Relaxed structures: F-43m CdS(110) on Fm-3m Rb2O(110)

4 cells of CdS(110) on 3 of Rb2O(110), with [1-10] along [1-1-2]; the film is strained by −0.9% and −0.9% in the plane and +1.0% along its normal. The learned potential PET-MAD placed the film on the substrate, for up to three pairs of terminations. DFT then relaxed up to 6 Å on each side of the interface, with the rest of the substrate held and the rest of the film rigid, and the same atoms of each slab alone.

The interface (44 Cd, 24 O, 48 Rb and 44 S atoms), relaxed in r2SCAN+rVV10:
160
Lattice="4.7417 6.7058 0 -9.4834 6.7058 0 0 0 53.76" pbc="T T F"
Rb 0.004 1.752 6.661
Rb -4.745 4.96 6.662
Rb -0.004 4.96 6.662
Rb -4.737 8.457 6.661
Rb 0.004 8.457 6.661
Rb -4.745 11.666 6.662
O -2.38 3.351 7.026
O 2.362 3.351 7.026
O -2.38 10.057 7.026
O -4.747 6.706 8.974
O -0.006 6.706 8.974
O 4.736 6.706 8.974
Rb -7.115 5.045 9.157
Rb -2.374 5.045 9.157
Rb 2.368 5.045 9.157
Rb -7.112 8.366 9.162
Rb -2.371 8.366 9.162
Rb 2.371 8.366 9.162
Rb 0 1.676 11.536
O -2.371 3.353 11.536
O 2.371 3.353 11.536
Rb -4.742 5.029 11.536
Rb 0 5.029 11.536
Rb -4.742 8.382 11.536
Rb 0 8.382 11.536
O -2.371 10.059 11.536
Rb -4.742 11.735 11.536
O 0 0 13.907
Rb -2.371 1.676 13.907
Rb -7.113 5.029 13.907
Rb -2.371 5.029 13.907
Rb 2.371 5.029 13.907
O -4.742 6.706 13.907
O 0 6.706 13.907
Rb -7.113 8.382 13.907
Rb -2.371 8.382 13.907
Rb 0 1.676 16.277
O -2.371 3.353 16.277
O 2.371 3.353 16.277
Rb -4.742 5.029 16.277
Rb 0 5.029 16.277
Rb -4.742 8.382 16.277
Rb 0 8.382 16.277
O -2.371 10.059 16.277
Rb -4.742 11.735 16.277
O 0 0 18.648
Rb -2.371 1.676 18.648
Rb -7.113 5.029 18.648
Rb -2.371 5.029 18.648
Rb 2.371 5.029 18.648
O -4.742 6.706 18.648
O 0 6.706 18.648
Rb -7.113 8.382 18.648
Rb -2.371 8.382 18.648
Rb -4.744 4.936 20.747
O -2.411 10.113 20.847
Rb 0.027 1.599 21.039
O -2.196 3.199 21.019
Rb -4.606 8.361 21.001
Rb -0.041 4.949 21.124
O 2.249 3.34 21.24
Rb -0.241 8.457 21.238
Rb -4.726 11.627 21.159
O -4.619 6.442 22.844
Rb -6.952 7.573 23.247
Rb -3.056 4.317 23.417
Rb 2.454 7.783 23.45
Rb -1.963 10.936 23.532
O -4.815 12.862 23.694
Rb 2.6 4.249 23.879
O -0.165 8.946 23.896
Rb -2.825 7.557 24.427
Cd -4.385 12.573 25.718
S 0.527 6.152 25.884
Cd 0.304 8.791 25.905
S -4.399 9.883 25.981
S -1.899 2.834 26.095
S -6.623 6.337 26.148
Cd -1.502 5.126 26.819
Cd -6.337 8.643 26.863
Cd -3.16 9.075 28.04
Cd 1.659 5.614 28.072
S 4.067 6.279 28.065
S -3.136 6.453 28.141
S -0.71 9.62 28.087
Cd -0.838 2.051 28.225
Cd -5.494 5.422 28.171
S 1.514 3.063 28.313
S -6.674 6.34 30.241
S 0.45 6.354 30.208
Cd 0.394 8.878 30.249
S -4.307 9.702 30.225
Cd -4.339 12.239 30.23
S -1.973 3.052 30.265
Cd -1.966 5.597 30.258
Cd -6.692 8.868 30.312
Cd -0.789 2.197 32.335
S 1.602 3.021 32.334
Cd -5.53 5.55 32.335
Cd 1.582 5.55 32.335
S -3.139 6.373 32.334
S 3.973 6.373 32.334
Cd -3.159 8.903 32.335
S -0.768 9.726 32.334
S -1.954 3.021 34.427
Cd -1.974 5.55 34.429
S -6.696 6.373 34.427
S 0.417 6.374 34.427
Cd -6.716 8.903 34.429
Cd 0.397 8.903 34.429
S -4.325 9.726 34.427
Cd -4.345 12.256 34.429
Cd -0.789 2.197 36.522
S 1.602 3.021 36.521
Cd -5.53 5.55 36.522
Cd 1.582 5.55 36.522
S -3.139 6.373 36.521
S 3.973 6.373 36.521
Cd -3.159 8.903 36.522
S -0.768 9.726 36.521
S -1.954 3.021 38.614
Cd -1.974 5.55 38.616
S -6.696 6.373 38.614
S 0.417 6.374 38.614
Cd -6.716 8.903 38.616
Cd 0.397 8.903 38.616
S -4.325 9.726 38.614
Cd -4.345 12.256 38.616
Cd -0.789 2.197 40.71
S 1.602 3.021 40.708
Cd -5.53 5.55 40.71
Cd 1.582 5.55 40.71
S -3.139 6.373 40.708
S 3.973 6.373 40.708
Cd -3.159 8.903 40.71
S -0.768 9.726 40.708
Cd -1.933 5.524 42.742
Cd -6.675 8.877 42.742
Cd 0.438 8.877 42.742
Cd -4.304 12.23 42.742
S -1.915 2.996 42.834
S -6.656 6.349 42.834
S 0.456 6.349 42.834
S -4.285 9.702 42.834
S 1.618 3.013 44.821
S -3.124 6.366 44.821
S 3.989 6.366 44.821
S -0.753 9.719 44.821
Cd -0.767 2.185 45
Cd -5.509 5.538 45
Cd 1.604 5.538 45
Cd -3.138 8.891 45
Cd -1.61 5.296 46.467
Cd -6.352 8.649 46.467
Cd 0.761 8.649 46.467
Cd -3.981 12.002 46.467
S -1.843 2.946 47.129
S -6.585 6.299 47.129
S 0.528 6.299 47.129
S -4.214 9.652 47.129

The strained slab of F-43m CdS(110) alone (44 Cd and 44 S atoms), relaxed in r2SCAN+rVV10:
88
Lattice="4.7417 6.7058 0 -9.4834 6.7058 0 0 0 34.56" pbc="T T F"
S -1.868 2.96 6.673
S -6.61 6.313 6.673
S 0.502 6.313 6.673
S -4.239 9.666 6.673
Cd -1.636 5.31 7.334
Cd -6.378 8.663 7.334
Cd 0.735 8.663 7.334
Cd -4.007 12.016 7.334
Cd -0.793 2.199 8.803
Cd -5.535 5.552 8.803
Cd 1.578 5.552 8.803
Cd -3.164 8.905 8.803
S 1.592 3.027 8.98
S -3.15 6.38 8.98
S 3.963 6.38 8.98
S -0.779 9.733 8.98
S -1.94 3.01 10.969
S -6.682 6.363 10.969
S 0.43 6.363 10.969
S -4.311 9.716 10.969
Cd -1.959 5.538 11.057
Cd -6.7 8.891 11.057
Cd 0.412 8.891 11.058
Cd -4.33 12.244 11.058
Cd -0.815 2.212 13.094
S 1.576 3.035 13.092
Cd -5.557 5.565 13.094
Cd 1.556 5.565 13.094
S -3.166 6.388 13.092
S 3.947 6.388 13.092
Cd -3.186 8.917 13.094
S -0.795 9.741 13.092
S -1.98 3.035 15.185
Cd -2 5.565 15.187
S -6.722 6.388 15.185
S 0.391 6.388 15.185
Cd -6.742 8.917 15.187
Cd 0.371 8.917 15.187
S -4.351 9.741 15.185
Cd -4.371 12.27 15.187
Cd -0.815 2.212 17.281
S 1.576 3.035 17.279
Cd -5.557 5.565 17.281
Cd 1.556 5.565 17.281
S -3.166 6.388 17.279
S 3.947 6.388 17.279
Cd -3.186 8.917 17.281
S -0.795 9.741 17.279
S -1.98 3.035 19.373
Cd -2 5.565 19.374
S -6.722 6.388 19.373
S 0.391 6.388 19.373
Cd -6.742 8.917 19.374
Cd 0.371 8.917 19.374
S -4.351 9.741 19.373
Cd -4.371 12.27 19.374
Cd -0.815 2.212 21.468
S 1.576 3.035 21.466
Cd -5.557 5.565 21.468
Cd 1.556 5.565 21.468
S -3.166 6.388 21.466
S 3.947 6.388 21.466
Cd -3.186 8.917 21.468
S -0.795 9.741 21.466
Cd -1.96 5.539 23.501
Cd -6.701 8.892 23.501
Cd 0.411 8.892 23.501
Cd -4.33 12.244 23.501
S -1.941 3.011 23.592
S -6.683 6.364 23.592
S 0.43 6.364 23.592
S -4.312 9.716 23.592
S 1.591 3.027 25.579
S -3.15 6.38 25.579
S 3.962 6.38 25.579
S -0.779 9.733 25.579
Cd -0.793 2.2 25.758
Cd -5.535 5.553 25.758
Cd 1.577 5.553 25.758
Cd -3.164 8.905 25.758
Cd -1.637 5.311 27.225
Cd -6.378 8.664 27.225
Cd 0.734 8.664 27.225
Cd -4.007 12.016 27.225
S -1.869 2.961 27.887
S -6.611 6.314 27.887
S 0.502 6.314 27.887
S -4.24 9.666 27.887
